Relaxed structures from a DFT study of Cl on O's site in a stack of monoclinic HfO2(001) between TaN(001) electrodes

They can include metastable forms and reference structures, such as a clean host or a free molecule. Learned potentials proposed many of the starting structures, and made any amorphous part.

A periodic cell (ClHf60N65O119Ta65), relaxed in r2SCAN:
310
Lattice="11.465 0 0 0.1213 11.555 0 -0.4724 -0.1275 27.6599" pbc="T T T"
Ta 8.773 2.333 0.034
Ta 7.616 6.753 0.041
Ta 5.298 8.214 -0.002
N 7.363 8.97 0.023
Ta 2.691 10.179 0.032
Ta 11.31 0.081 0.064
Ta 1.729 3.233 0.072
Ta 5.932 3.789 0.092
Ta 10.226 4.689 0.12
N 0.924 5.23 0.128
Ta 0.916 7.452 0.126
Ta 9.661 9.284 0.104
N 9.213 11.496 0.075
N 8.078 4.421 0.156
Ta 3.121 5.759 0.209
N 3.068 7.948 0.235
Ta 6.176 1.653 1.964
Ta 10.659 2.669 2.03
Ta 5.782 6.393 2.021
Ta 9.949 7.315 2.03
Ta 0.253 9.739 2.042
Ta 4.586 10.705 2.026
N 11.354 0.507 2.142
Ta 2.125 0.665 2.11
N 6.884 11.077 2.138
Ta 9.215 0.004 2.186
N 8.393 2.012 2.166
N 1.442 3.016 2.16
Ta 3.586 3.703 2.171
N 5.969 3.964 2.207
N 10.328 4.975 2.208
N 3.858 5.811 2.239
N 7.945 6.61 2.162
N 5.097 8.512 2.169
Ta 7.327 8.807 2.22
N 2.446 9.969 2.186
N 4.078 1.444 2.269
Ta 8.192 4.188 2.324
Ta 1.122 5.292 2.275
N 0.583 7.556 2.301
Ta 2.745 7.671 2.269
N 9.46 9.454 2.297
N 4.631 10.467 4.227
Ta 11.104 0.403 4.342
N 1.928 0.97 4.262
N 6.322 1.791 4.262
N 10.873 2.561 4.267
Ta 1.688 3.288 4.287
N 3.894 3.513 4.311
Ta 6.175 3.924 4.333
Ta 10.095 4.506 4.284
N 8.045 4.981 4.276
N 0.605 5.157 4.317
N 5.579 6.2 4.347
Ta 7.752 6.99 4.295
N 9.962 7.301 4.308
Ta 5.329 8.376 4.348
N 7.44 9.218 4.282
N 0.429 9.729 4.255
Ta 2.532 10.325 4.328
N 8.747 0.012 4.366
Ta 8.518 2.155 4.364
Ta 3.343 5.77 4.371
N 2.982 8.016 4.402
Ta 9.717 9.566 4.408
Ta 6.661 11.195 4.431
Ta 4.211 1.169 4.456
Ta 0.742 7.318 4.466
Ta 8.149 4.278 6.267
N 0.184 0.623 6.418
Ta 2.293 0.757 6.426
N 1.396 3.029 6.374
N 10.319 4.632 6.403
Ta 1 5.195 6.404
N 7.979 6.643 6.434
Ta 7.243 8.758 6.354
Ta 0.111 10.017 6.432
Ta 6.229 1.581 6.55
N 4.123 1.863 6.529
Ta 10.549 2.425 6.482
Ta 3.544 3.841 6.464
N 5.95 4.009 6.508
N 3.766 5.964 6.543
Ta 10.101 6.892 6.516
Ta 2.679 7.772 6.517
N 0.545 7.96 6.502
N 4.967 8.415 6.498
N 9.454 9.261 6.52
N 2.444 10.082 6.456
Ta 4.725 10.572 6.488
N 7.004 10.972 6.519
Ta 8.967 -0.011 6.568
N 8.313 2.175 6.592
Ta 5.785 6.312 6.624
Ta 1.772 3.131 8.412
Ta 11.107 0.454 8.488
N 1.996 0.939 8.543
Ta 4.275 0.931 8.527
N 8.123 4.412 8.484
Ta 10.178 4.958 8.503
Ta 2.983 5.78 8.54
Ta 0.598 7.209 8.515
Ta 2.13 10.332 8.538
N 3.79 3.724 8.613
Ta 6.012 4.163 8.617
Ta 7.696 6.59 8.623
Ta 5.394 8.302 8.56
N 7.363 8.835 8.56
Ta 9.587 9.464 8.597
N 0.136 9.759 8.614
Ta 6.826 11.09 8.608
Ta 8.445 1.919 8.674
N 10.539 2.691 8.686
N 0.9 5.053 8.729
N 9.882 7.134 8.683
N 4.667 10.339 8.665
N 6.274 1.777 8.813
N 2.656 8.071 8.755
N 5.437 6.169 8.938
N 9.033 11.47 8.898
O 4.205 0.234 10.634
O 11.28 1.061 10.554
O 10.088 4.977 10.583
O 0.454 7.409 10.644
O 5.104 8.185 10.621
O 1.763 10.175 10.631
O 6.369 4.198 10.743
O 3.131 6.092 10.727
O 9.464 8.919 10.655
O 6.895 10.714 10.652
Cl 2.182 2.628 10.806
Hf 2.313 8.135 10.822
Hf 10.432 2.976 10.851
O 7.732 6.679 10.851
Hf 5.811 6.187 11.133
Hf 9.964 6.91 11.382
Hf 5.127 10.003 11.454
Hf 7.289 2.67 11.725
Hf 8.436 10.107 11.832
Hf 0.547 11.3 11.873
Hf 2.605 4.745 12.111
Hf 3.784 1.206 12.205
O 5.425 2.231 12.322
O 0.64 4.502 12.288
O 3.406 9.098 12.329
O 10.019 11.173 12.277
O 9.213 2.81 12.597
O 4.557 5.022 12.811
O 2.079 0.374 12.916
O 6.65 9.666 12.933
O 7.614 0.625 13.008
O 9.746 5.563 13.118
O 5.729 7.175 13.073
O 9.022 8.473 13.204
O 0.863 9.665 13.173
O 3.093 2.913 13.334
O 4.643 11.154 13.27
O -0.064 1.328 13.476
O 6.99 3.76 13.492
O 2.29 6.11 13.549
Hf 0.172 5.624 13.921
Hf 9.448 0.958 13.962
Hf 2.691 10.114 14.033
Hf 5.035 3.374 14.128
Hf 7.242 7.929 14.136
Hf 10.894 8.783 14.307
Hf 8.699 4.345 14.376
Hf 4.151 6.587 14.378
Hf 6.449 11.293 14.44
Hf 1.568 1.956 14.496
O 9.975 10.676 14.773
O 5.463 1.545 14.902
O 0.819 3.785 14.887
O 7.774 6.131 14.86
O 3.334 8.411 14.867
O 9.515 2.59 15.346
O 2.619 0.297 15.412
O 5.026 4.968 15.429
O 0.394 7.234 15.354
O 7.286 9.568 15.415
O 7.95 0.535 15.668
O 10.31 5.134 15.677
O 5.779 7.479 15.722
O 1.271 9.744 15.67
O 3.501 2.867 15.819
O 9.783 8.5 16.125
O 5.243 10.854 16.122
O 7.527 3.944 16.211
O 3.016 6.238 16.195
O 0.625 1.629 16.286
Hf 2.097 8.043 16.598
Hf 9.007 10.386 16.605
Hf 4.302 1.163 16.681
Hf 11.21 3.472 16.655
Hf 6.656 5.76 16.674
Hf 10.368 6.767 17.02
Hf 1.299 11.354 17.046
Hf 8.028 2.17 17.054
Hf 3.474 4.489 17.107
Hf 5.814 9.117 17.053
O 10.744 11.102 17.37
O 6.051 1.756 17.537
O 1.487 4.102 17.512
O 8.384 6.405 17.471
O 3.826 8.727 17.47
O 3.034 0.117 18.026
O 9.925 2.416 18.025
O 0.794 7.038 17.959
O 7.698 9.367 17.97
O 5.378 4.739 18.063
O 1.545 9.495 18.237
O 8.349 0.278 18.265
O 10.665 4.87 18.296
O 3.8 2.587 18.416
O 6.124 7.192 18.355
O 5.44 10.205 18.834
O 0.79 0.829 18.941
O 7.673 3.203 18.898
O 3.103 5.526 18.901
O 10.003 7.725 18.855
Hf 10.25 0.525 19.239
Hf 3.441 9.796 19.219
Hf 1.085 5.187 19.295
Hf 8.011 7.444 19.276
Hf 5.675 2.864 19.352
Hf 0.281 8.461 19.607
Hf 7.18 10.856 19.621
Hf 2.495 1.618 19.748
Hf 9.426 3.849 19.697
Hf 4.846 6.149 19.737
O 10.613 10.154 19.842
O 8.501 5.649 20.134
O 4.013 8.008 20.103
O 6.247 1.14 20.241
O 1.598 3.445 20.213
O 1.211 6.828 20.54
O 8.013 9.147 20.507
O 3.421 -0.089 20.614
O 10.308 2.166 20.672
O 5.733 4.477 20.7
O 1.974 9.386 20.757
O 8.739 0.126 20.866
O 11.012 4.756 20.911
O 6.549 7.005 21.034
O 4.217 2.464 21.087
O 3.663 5.786 21.522
O 10.705 8.126 21.515
O 6.116 10.555 21.477
O 1.529 1.338 21.569
O 8.292 3.457 21.632
Hf 2.768 7.635 21.792
Hf 9.731 9.874 21.761
Hf 7.407 5.257 21.934
Hf 5.127 0.821 22.044
Hf 0.449 3.081 21.954
O 0.057 10.877 22.131
Hf 2.145 10.995 22.137
Hf 6.456 8.754 22.176
Hf 8.729 1.586 22.281
Hf 4.218 4.133 22.518
Hf 10.84 6.293 22.455
O 4.529 8.186 22.768
O 8.9 6.022 23.005
O 8.323 8.921 22.987
O 6.845 1.369 23.092
O 2.261 3.433 23.072
O 1.503 6.704 23.207
O 4.014 11.181 23.203
O 5.927 5.041 23.308
O 2.288 9.13 23.253
O 10.465 2.015 23.357
O -0.006 4.518 23.389
O 9.185 11.307 23.431
O 4.538 2.219 23.736
Hf -0.374 -0.055 24.085
O 1.592 0.431 24.06
O 6.169 9.455 24.097
O 10.816 7.093 24.323
O 3.584 5.079 24.374
Hf 4.107 9.397 24.426
O 11.146 9.624 24.451
Hf 1.59 5.026 24.581
Hf 2.728 1.88 24.737
Hf 1.058 8.278 24.718
Hf 7.973 10.125 24.657
Hf 6.125 1.838 25.218
Hf 5.305 5.791 25.341
Hf 9.208 6.692 25.439
O 8.212 2.239 25.54
Hf 10.187 2.736 25.517
O 1.212 3.12 25.512
O 7.211 6.415 25.559
O 4.568 7.771 25.558
O 6.749 11.398 25.607
O 5.718 3.785 25.713
O 9.825 4.734 25.659
O 8.904 8.803 25.713
O 2.411 9.537 25.666
O 10.607 0.654 25.808
O 1.461 6.571 25.908
N 6.078 1.641 27.45
N -0.005 9.41 27.417
N 5.002 5.849 27.503
N 9.47 6.845 27.535
N 4.319 10.408 27.454
N 1.53 0.751 27.604
Ta 3.791 1.165 27.586
N 10.53 2.51 27.562
N 3.361 3.419 27.641
Ta 6.265 11.073 27.655

A periodic cell (ClHf60N65O119Ta65), relaxed in r2SCAN:
310
Lattice="11.465 0 0 0.1213 11.555 0 -0.4724 -0.1275 27.6599" pbc="T T T"
Ta 8.79 2.353 0.033
N 3.829 3.525 0.008
Ta 5.315 8.241 0
Ta 2.759 10.208 0.014
Ta 11.292 0.091 0.076
Ta 1.725 3.314 0.086
Ta 5.932 3.784 0.112
Ta 10.219 4.699 0.124
N 0.939 5.267 0.133
Ta 7.623 6.748 0.057
Ta 0.963 7.464 0.136
Ta 9.618 9.254 0.117
N 9.227 11.5 0.067
N 8.078 4.429 0.168
Ta 3.177 5.772 0.229
N 3.095 7.951 0.222
Ta 6.199 1.681 1.975
Ta 10.68 2.686 2.033
Ta 5.798 6.41 2.049
Ta 9.941 7.316 2.036
Ta 4.634 10.708 2.01
N 11.397 0.518 2.107
Ta 2.171 0.671 2.145
Ta 0.239 9.746 2.062
N 6.929 11.098 2.134
Ta 9.236 0.035 2.199
N 8.422 2.036 2.168
N 1.458 3.034 2.154
Ta 3.611 3.73 2.2
N 5.97 3.993 2.232
N 10.343 4.979 2.208
N 7.953 6.59 2.195
N 5.123 8.527 2.175
Ta 7.389 8.813 2.204
N 2.461 9.994 2.154
N 4.109 1.457 2.291
Ta 8.189 4.216 2.348
Ta 1.138 5.323 2.285
N 3.866 5.849 2.273
N 0.582 7.565 2.298
Ta 2.766 7.719 2.263
N 9.484 9.475 2.325
N 4.677 10.504 4.204
Ta 11.152 0.378 4.263
N 1.935 1.024 4.284
N 6.331 1.795 4.28
N 10.811 2.539 4.288
Ta 1.727 3.305 4.273
N 3.91 3.541 4.347
Ta 10.106 4.521 4.282
N 8.062 4.995 4.326
N 0.615 5.155 4.313
Ta 7.78 7.003 4.332
N 9.983 7.314 4.322
N 7.474 9.234 4.272
N 0.479 9.675 4.278
Ta 2.58 10.345 4.31
N 8.857 0.061 4.407
Ta 8.521 2.21 4.362
Ta 6.185 3.947 4.357
Ta 3.354 5.801 4.392
N 5.608 6.223 4.361
Ta 0.795 7.356 4.448
N 3.022 8.041 4.42
Ta 5.355 8.396 4.37
Ta 9.752 9.577 4.427
Ta 4.225 1.184 4.473
Ta 6.708 11.197 4.455
Ta 8.184 4.248 6.302
N -0.077 0.656 6.413
Ta 2.253 0.757 6.431
N 1.412 3.051 6.363
N 10.279 4.813 6.426
Ta 1.015 5.232 6.374
Ta 7.275 8.792 6.366
N 4.094 1.866 6.536
N 8.448 2.11 6.532
Ta 3.521 3.853 6.506
N 5.964 4.01 6.53
N 3.778 5.963 6.545
N 8.01 6.65 6.465
Ta 10.135 6.938 6.515
N 5.016 8.452 6.494
N 9.512 9.3 6.531
Ta 0.202 9.993 6.458
N 2.495 10.09 6.462
Ta 4.721 10.616 6.479
N 7.08 11.022 6.529
Ta 9.131 0.021 6.645
Ta 6.252 1.593 6.575
Ta 10.686 2.676 6.586
Ta 5.814 6.33 6.636
Ta 2.712 7.798 6.572
N 0.595 7.893 6.559
Ta 4.291 0.935 8.517
N 2.022 0.954 8.507
Ta 1.621 3.31 8.467
N 8.215 4.396 8.479
Ta 2.054 10.346 8.541
Ta 11.156 0.474 8.552
N 3.776 3.789 8.619
Ta 6.05 4.158 8.633
Ta 10.555 4.94 8.577
Ta 3.11 5.848 8.588
Ta 7.716 6.53 8.641
N 9.909 7.113 8.645
Ta 0.616 7.229 8.622
Ta 5.473 8.342 8.561
N 7.437 8.856 8.557
Ta 9.562 9.473 8.619
N 4.849 10.405 8.629
Ta 7.005 11.173 8.611
Ta 8.486 2.092 8.695
N 0.103 9.729 8.655
N 6.286 1.822 8.812
N 10.733 2.748 8.794
N 2.658 8.164 8.823
N 5.452 6.194 8.918
N 9.022 0.039 8.951
N 1.321 5.178 9.53
O 4.198 0.239 10.604
O 11.285 1.082 10.608
O 10.108 4.99 10.578
O 5.342 8.26 10.614
O 1.774 10.267 10.64
O 6.329 4.209 10.733
O 0.417 7.505 10.728
O 9.425 8.917 10.655
O 6.943 10.79 10.663
Cl 2.233 2.566 10.781
O 3.388 6.4 10.795
O 7.71 6.645 10.847
Hf 2.262 8.256 10.89
Hf 10.523 3.031 11.016
Hf 5.707 6.194 11.132
Hf 9.892 6.913 11.402
Hf 5.169 10.042 11.425
Hf 7.272 2.7 11.7
Hf 2.369 4.881 11.711
Hf 8.419 10.097 11.864
Hf 0.522 11.306 11.914
Hf 3.767 1.178 12.212
O 5.436 2.174 12.296
O 0.513 4.306 12.284
O 3.465 9.133 12.311
O 10.011 11.142 12.305
O 9.179 2.815 12.646
O 4.36 4.944 12.684
O 2.061 0.334 12.942
O 6.627 9.649 12.93
O 7.622 0.589 13.034
O 9.703 5.53 13.11
O 5.649 7.101 13.075
O 0.883 9.589 13.134
O 8.982 8.438 13.208
O 3.075 2.795 13.347
O 2.143 6.112 13.337
O 4.644 11.155 13.281
O 6.93 3.811 13.443
O -0.086 1.337 13.458
Hf 0.131 5.567 13.905
Hf 9.432 0.939 13.985
Hf 2.695 10.098 14.034
Hf 4.964 3.367 14.052
Hf 7.166 7.903 14.126
Hf 4.001 6.498 14.254
Hf 10.871 8.754 14.286
Hf 8.644 4.321 14.369
Hf 6.429 11.297 14.446
Hf 1.568 1.949 14.491
O 7.746 6.125 14.847
O 3.272 8.341 14.81
O 9.975 10.657 14.78
O 5.451 1.558 14.906
O 0.803 3.777 14.899
O 0.356 7.196 15.313
O 2.598 0.271 15.42
O 9.481 2.574 15.359
O 4.967 4.962 15.351
O 7.264 9.553 15.406
O 7.939 0.514 15.68
O 10.273 5.107 15.668
O 5.746 7.47 15.709
O 1.253 9.718 15.654
O 3.448 2.842 15.823
O 2.912 6.172 16.094
O 9.771 8.482 16.116
O 5.214 10.839 16.116
O 7.477 3.926 16.189
O 0.594 1.606 16.283
Hf 11.184 3.448 16.65
Hf 6.61 5.754 16.637
Hf 2.069 8.01 16.564
Hf 8.988 10.361 16.602
Hf 4.28 1.154 16.671
Hf 7.998 2.161 17.05
Hf 10.33 6.743 17.001
Hf 5.792 9.094 17.034
Hf 1.277 11.336 17.036
Hf 3.432 4.472 17.073
O 3.793 8.7 17.439
O 10.722 11.082 17.372
O 6.03 1.732 17.543
O 1.459 4.068 17.521
O 8.344 6.384 17.457
O 0.761 7.019 17.932
O 3.011 0.101 18.023
O 9.895 2.399 18.028
O 5.337 4.725 18.023
O 7.674 9.344 17.962
O 1.52 9.475 18.224
O 8.327 0.259 18.265
O 10.64 4.853 18.292
O 6.093 7.178 18.34
O 3.779 2.573 18.414
O 9.975 7.71 18.84
O 5.415 10.182 18.824
O 0.768 0.818 18.934
O 7.647 3.203 18.887
O 3.073 5.541 18.858
Hf 10.227 0.515 19.229
Hf 3.415 9.782 19.198
Hf 5.651 2.851 19.341
Hf 1.063 5.173 19.282
Hf 7.983 7.43 19.258
Hf 0.257 8.445 19.587
Hf 7.152 10.843 19.609
Hf 2.473 1.603 19.737
Hf 9.404 3.836 19.69
Hf 4.818 6.137 19.709
O 10.599 10.143 19.84
O 8.487 5.64 20.127
O 3.992 7.996 20.088
O 6.229 1.131 20.237
O 1.591 3.441 20.216
O 1.194 6.821 20.522
O 7.992 9.137 20.497
O 3.523 11.454 20.605
O 10.292 2.156 20.672
O 5.714 4.474 20.681
O 1.956 9.376 20.746
O 8.722 0.116 20.864
O 10.995 4.745 20.909
O 6.532 6.997 21.019
O 4.205 2.455 21.09
O 3.64 5.772 21.502
O 10.685 8.112 21.504
O 6.099 10.546 21.472
O 1.505 1.324 21.562
O 8.272 3.447 21.625
Hf 9.715 9.865 21.747
Hf 2.754 7.627 21.774
Hf 0.437 3.073 21.947
Hf 7.395 5.253 21.919
Hf 5.12 0.815 22.041
O 0.046 10.844 22.146
Hf 2.133 10.985 22.129
Hf 6.448 8.744 22.163
Hf 8.722 1.579 22.275
Hf 10.825 6.284 22.447
Hf 4.208 4.13 22.505
O 4.521 8.171 22.759
O 8.887 6.01 23.003
O 8.314 8.909 22.979
O 6.839 1.362 23.091
O 2.255 3.422 23.073
O 1.491 6.693 23.192
O 2.282 9.12 23.244
O 4.001 11.178 23.201
O 5.918 5.037 23.301
O 10.454 2.01 23.357
O -0.014 4.507 23.393
O 9.181 11.294 23.432
O 4.538 2.219 23.739
Hf -0.383 -0.063 24.091
O 1.583 0.434 24.054
O 6.161 9.458 24.086
O 10.808 7.1 24.312
O 3.582 5.082 24.365
Hf 4.108 9.386 24.413
O -0.305 9.633 24.519
Hf 1.59 5.026 24.569
Hf 7.967 10.114 24.649
Hf 2.728 1.874 24.727
Hf 1.061 8.269 24.711
Hf 6.132 1.847 25.217
Hf 5.305 5.786 25.335
Hf 9.205 6.7 25.438
O 8.219 2.26 25.539
Hf 10.196 2.747 25.506
O 1.233 3.128 25.529
O 7.211 6.408 25.569
O 4.582 7.769 25.563
O 6.772 11.411 25.601
O 5.708 3.789 25.726
O 9.844 4.748 25.671
O 8.905 8.799 25.71
O 2.425 9.531 25.661
O 10.63 0.677 25.815
O 1.475 6.574 25.896
N 4.373 10.413 27.41
N 6.089 1.648 27.452
N 5.004 5.864 27.518
N 9.467 6.849 27.544
N 0.005 9.44 27.472
N 1.557 0.671 27.628
Ta 3.807 1.14 27.593
N 10.554 2.538 27.555
N 6.898 8.861 27.656
Ta 6.31 11.081 27.652

A periodic cell (ClHf60N65O119Ta65), relaxed in r2SCAN:
310
Lattice="11.465 0 0 0.1213 11.555 0 -0.4724 -0.1275 27.6599" pbc="T T T"
Ta 5.327 8.233 -0.002
N 7.39 8.994 0.023
Ta 2.693 10.197 0.018
Ta 6.756 11.211 0.001
Ta 11.352 0.108 0.071
Ta 8.799 2.34 0.05
Ta 1.76 3.25 0.079
Ta 5.985 3.813 0.105
Ta 10.261 4.703 0.139
N 0.964 5.24 0.139
Ta 7.64 6.767 0.05
Ta 0.948 7.453 0.129
Ta 9.698 9.306 0.106
N 9.252 11.518 0.096
N 8.118 4.44 0.167
Ta 3.159 5.758 0.213
N 3.096 7.95 0.226
Ta 6.221 1.681 1.977
Ta 5.832 6.41 2.031
Ta 9.998 7.339 2.029
Ta 0.302 9.768 2.039
Ta 4.628 10.736 2.027
Ta 2.166 0.698 2.116
Ta 10.704 2.692 2.051
N 6.931 11.103 2.142
Ta 9.263 0.031 2.204
N 11.401 0.53 2.155
N 8.432 2.038 2.184
N 1.489 3.033 2.175
Ta 3.627 3.723 2.176
N 6.023 3.992 2.219
N 10.38 5.005 2.23
N 3.905 5.833 2.234
N 7.997 6.632 2.174
N 5.146 8.536 2.157
Ta 7.383 8.83 2.218
N 2.498 9.988 2.157
N 4.125 1.475 2.278
Ta 8.252 4.216 2.339
Ta 1.162 5.305 2.291
N 0.631 7.585 2.304
Ta 2.789 7.684 2.261
N 9.519 9.482 2.311
N 4.686 10.503 4.213
N 1.981 0.996 4.284
N 6.384 1.819 4.275
N 10.944 2.597 4.295
Ta 1.736 3.308 4.315
N 3.957 3.549 4.306
Ta 6.243 3.947 4.341
Ta 10.162 4.541 4.311
N 8.105 5.014 4.294
N 5.641 6.233 4.338
Ta 7.819 7.021 4.307
N 10.021 7.32 4.331
Ta 5.393 8.406 4.328
N 7.499 9.25 4.283
N 0.479 9.763 4.253
Ta 2.584 10.368 4.287
N 8.804 0.04 4.386
Ta 11.158 0.435 4.356
Ta 8.585 2.181 4.387
N 0.675 5.19 4.359
Ta 3.392 5.791 4.357
N 3.044 8.051 4.365
Ta 9.771 9.594 4.431
Ta 6.719 11.223 4.43
Ta 4.268 1.206 4.466
Ta 0.787 7.345 4.469
Ta 8.227 4.322 6.291
N 0.246 0.654 6.443
N 1.465 3.066 6.419
N 10.405 4.653 6.438
Ta 1.061 5.23 6.444
Ta 7.308 8.785 6.359
Ta 0.172 10.051 6.438
N 2.507 10.137 6.412
Ta 2.352 0.824 6.456
N 4.209 1.905 6.53
Ta 10.61 2.451 6.514
Ta 3.607 3.873 6.45
N 6.031 4.046 6.5
N 3.837 5.996 6.501
N 8.045 6.674 6.462
Ta 2.754 7.809 6.465
N 0.613 7.99 6.493
N 5.039 8.462 6.471
N 9.523 9.277 6.55
Ta 4.771 10.625 6.463
N 7.064 10.995 6.522
Ta 9.028 0.01 6.588
Ta 6.307 1.609 6.562
N 8.388 2.218 6.628
Ta 5.854 6.345 6.612
Ta 10.153 6.93 6.561
Ta 11.172 0.498 8.511
Ta 4.36 0.962 8.536
Ta 1.927 3.142 8.47
N 8.198 4.479 8.527
Ta 10.203 4.997 8.519
Ta 3.124 5.844 8.512
Ta 0.725 7.291 8.504
Ta 5.416 8.338 8.535
Ta 2.23 10.397 8.512
N 2.082 1.015 8.599
N 3.913 3.774 8.575
Ta 6.064 4.202 8.613
N 2.803 8.137 8.627
N 7.412 8.855 8.575
Ta 9.667 9.469 8.623
N 0.223 9.787 8.614
N 4.736 10.389 8.605
Ta 6.905 11.099 8.61
Ta 8.518 1.913 8.705
N 10.569 2.72 8.734
Ta 7.711 6.641 8.651
N 6.351 1.79 8.833
N 9.964 7.155 8.771
N 1.052 5.095 8.916
N 5.478 6.21 8.926
N 9.116 11.47 8.927
O 4.273 0.222 10.611
O -0.055 1.12 10.601
O 10.345 5.054 10.601
O 4.961 8.263 10.583
O 1.848 10.206 10.602
O 6.951 10.698 10.649
O 6.336 4.197 10.725
O 3.248 6.171 10.693
O 0.748 7.402 10.658
Hf 2.649 8.257 10.72
O 9.508 8.924 10.69
Cl 2.478 3.047 10.899
O 7.645 6.639 10.94
Hf 10.529 2.932 11.004
Hf 1.259 5.448 11.212
Hf 5.555 6.073 11.218
Hf 9.725 6.869 11.363
Hf 5.179 10.071 11.505
Hf 7.272 2.652 11.686
Hf 8.445 10.105 11.873
Hf 0.564 11.238 11.856
Hf 3.722 1.252 12.147
O 5.458 2.13 12.312
O 0.315 3.997 12.339
O 10.037 11.157 12.275
O 3.455 9.18 12.359
O 9.193 2.748 12.616
O 4.61 4.976 12.779
O 2.076 0.31 12.876
O 6.668 9.646 12.938
O 7.639 0.544 13.024
O 9.625 5.592 13.137
O 5.535 7.218 13.056
O 2.066 5.991 13.192
O 9.038 8.401 13.22
O 0.823 9.602 13.162
O 4.66 11.211 13.268
O 6.99 3.716 13.441
O -0.067 1.238 13.505
O 3.171 2.682 13.494
Hf 0.154 5.446 13.929
Hf 9.45 0.961 13.977
Hf 2.654 10.082 14.042
Hf 5.018 3.365 14.054
Hf 7.088 7.886 14.129
Hf 3.857 6.389 14.166
Hf 8.645 4.333 14.38
Hf 10.809 8.859 14.358
Hf 1.579 1.913 14.498
Hf 6.418 11.318 14.459
O 7.673 6.101 14.83
O 3.196 8.289 14.778
O 9.972 10.672 14.818
O 0.79 3.736 14.915
O 5.495 1.568 14.981
O 0.236 7.174 15.18
O 2.557 0.211 15.418
O 9.469 2.563 15.361
O 4.883 4.937 15.403
O 7.259 9.549 15.407
O 7.929 0.511 15.695
O 10.241 5.066 15.701
O 5.75 7.476 15.726
O 1.175 9.674 15.668
O 3.375 2.775 15.921
O 2.784 6.107 16.023
O 5.183 10.813 16.104
O 7.438 3.918 16.188
O 9.78 8.519 16.179
O 0.585 1.587 16.301
Hf 2.059 7.978 16.543
Hf 6.559 5.744 16.64
Hf 8.941 10.381 16.647
Hf 4.274 1.134 16.698
Hf 11.159 3.412 16.672
Hf 10.286 6.725 16.99
Hf 5.771 9.087 17.034
Hf 1.246 11.319 17.046
Hf 7.961 2.162 17.054
Hf 3.401 4.449 17.07
O 8.305 6.387 17.445
O 3.758 8.676 17.424
O 10.692 11.085 17.39
O 1.426 4.044 17.541
O 6.013 1.701 17.59
O 0.717 7.007 17.882
O 2.982 0.088 18.028
O 9.863 2.382 18.037
O 5.308 4.714 18.041
O 7.645 9.339 17.976
O 1.498 9.459 18.228
O 8.298 0.25 18.285
O 10.61 4.84 18.304
O 6.061 7.169 18.348
O 3.77 2.564 18.461
O 3.041 5.56 18.833
O 5.384 10.179 18.824
O 7.624 3.204 18.891
O 9.949 7.675 18.852
O 0.746 0.805 18.951
Hf 10.205 0.507 19.247
Hf 3.384 9.774 19.199
Hf 1.035 5.163 19.279
Hf 7.953 7.422 19.264
Hf 5.633 2.845 19.369
Hf 0.226 8.436 19.573
Hf 7.118 10.838 19.627
Hf 2.45 1.597 19.746
Hf 9.379 3.83 19.698
Hf 4.787 6.127 19.709
O 10.565 10.125 19.84
O 8.457 5.631 20.126
O 3.969 7.991 20.086
O 1.575 3.444 20.226
O 6.223 1.13 20.271
O 1.177 6.823 20.5
O 7.967 9.13 20.505
O 3.5 11.447 20.608
O 10.273 2.154 20.682
O 5.689 4.474 20.695
O 1.932 9.374 20.747
O 8.705 0.107 20.876
O 10.974 4.743 20.915
O 6.511 6.993 21.022
O 4.193 2.449 21.118
O 3.61 5.764 21.499
O 10.673 8.106 21.507
O 6.071 10.538 21.48
O 1.493 1.329 21.575
O 8.245 3.44 21.632
Hf 2.73 7.625 21.769
Hf 9.701 9.855 21.755
Hf 7.376 5.251 21.922
Hf 0.423 3.074 21.954
Hf 5.105 0.815 22.064
O 0.025 10.861 22.13
Hf 2.113 10.983 22.13
Hf 6.43 8.737 22.168
Hf 8.704 1.574 22.283
Hf 10.806 6.279 22.447
Hf 4.191 4.131 22.515
O 4.5 8.165 22.758
O 8.874 6.003 23
O 8.296 8.899 22.986
O 6.826 1.356 23.112
O 2.244 3.424 23.083
O 1.476 6.691 23.19
O 2.264 9.119 23.242
O 3.981 11.177 23.21
O 5.901 5.048 23.304
O 10.436 2.01 23.364
O -0.026 4.507 23.396
O 9.161 11.292 23.44
O 4.528 2.219 23.757
Hf -0.399 -0.058 24.081
O 1.567 0.429 24.058
O 6.141 9.464 24.087
O 10.797 7.097 24.312
O 3.574 5.083 24.381
Hf 4.088 9.381 24.408
O 11.138 9.628 24.474
Hf 1.578 5.025 24.572
Hf 2.717 1.869 24.739
Hf 1.042 8.274 24.708
Hf 7.954 10.106 24.654
Hf 6.129 1.843 25.227
Hf 5.308 5.793 25.335
Hf 9.21 6.694 25.449
Hf 10.201 2.742 25.521
O 1.219 3.125 25.525
O 8.226 2.248 25.559
O 7.216 6.419 25.562
O 4.583 7.776 25.564
O 6.769 11.401 25.621
O 5.74 3.795 25.718
O 9.852 4.742 25.679
O 8.91 8.806 25.719
O 2.408 9.529 25.662
O 10.638 0.671 25.814
O 1.454 6.576 25.896
N 0.015 9.414 27.415
N 6.104 1.655 27.462
N 5.028 5.866 27.507
N 9.501 6.857 27.541
N 4.332 10.414 27.457
N 1.567 0.758 27.596
Ta 3.818 1.177 27.596
N 10.556 2.521 27.575
N 3.402 3.427 27.651
